FrK3Br4 (Cmmm)

FrK3Br4 was built from FrK3Cl4 (Cmmm; itself a constructed crystal) by replacing Cl by Br.

How was it computed?
We optimised the atoms and lattice with plane-wave HSE06 in our DFT code, keeping the symmetry. For comparison we relaxed it with r2SCAN (our DFT code), r2SCAN+SOC (our DFT code) and the hybrid HISS+SOC (our DFT code).

Computing times, on virtual CPUs of a shared AMD EPYC server
Method | k-points | One run
HSE06 (our DFT code) | 3×3×5 | 48 s on 2 CPUs
r2SCAN (our DFT code) | 3×3×5 | 31 s on 1 CPU
r2SCAN+SOC (our DFT code) | 3×3×5 | 48 s on 2 CPUs
rMGGAC (VASP) | 3×3×5 | not given
HISS+SOC (our DFT code) | 2×2×4 | 4.8 min on 6 CPUs
HSE06+BSE (VASP) | 3×3×6 | not given
One run is the wall time to compute the 8-atom cell from scratch, at fixed geometry with those k-points, plus any analysis of its bands, orbitals and charges, which differs between methods. Semilocal runs correct the energies, forces and stresses of HISS+SOC (our DFT code) for a coarse k-mesh, and a single run's time leaves them out. The time of a method with +BSE in its name includes its semilocal bands and screening, but not the run whose gap it borrows.

The formation energy's elemental references include the Br2 molecule. HISS is a doubly range-separated hybrid on PBE, with exact exchange only at middle range.

What does the calculation predict?
Band gap (eV): HSE06 gives 5.18, r2SCAN gives 4.68, r2SCAN+SOC gives 4.51, HISS+SOC gives 5.52
Formation energy (eV/atom): HSE06 gives −1.898, r2SCAN gives −2.043, r2SCAN+SOC gives −2.042
Volume per atom (Å³): HSE06 gives 41.07, r2SCAN gives 40.20, r2SCAN+SOC gives 40.18, HISS+SOC gives 40.32
Bulk modulus (GPa): HISS+SOC gives 14
Harmonic-mean electron mass (m_e): r2SCAN gives 0.381, r2SCAN+SOC gives 0.381
Shear modulus (GPa): HISS+SOC gives 7
Debye temperature from elasticity (K): HISS+SOC gives 139
Highest TO phonon at Γ (cm⁻¹): HSE06 gives 123, r2SCAN gives 132, HISS+SOC gives 127

In HSE06 the gap is direct. Excitons were added by the Bethe-Salpeter equation (HSE06+BSE, in VASP), on PBEsol bands moved rigidly to the gap of HSE06. The equation's k-mesh and limited bands can put its refractive index 5% off, or 10% near the absorption edge. HSE06's gap is often 1 to 3 eV too narrow in a wide-gap crystal, and about 1 eV in a thin film, which puts the excitons too low by as much, and an index up to 15% too high. In HSE06+BSE, the mean refractive index at 589 nm is 1.80.

What is known of its stability?
At 0 K, HSE06 finds no imaginary vibration at the zone centre.

Where are the atoms?
The crystal is orthorhombic, Cmmm (No. 65), with a = 9.792 Å, b = 13.807 Å, c = 4.861 Å. Its sites are Br 4h (0.272, 0, 1/2), 4i (0, 0.2602, 0); K 2b (0, 1/2, 0), 4f (1/4, 1/4, 1/2); Fr 2a (0, 0, 0). Fr has 6 Br at 3.59 to 3.60 Å; K has 6 Br at 3.30 to 3.46 Å.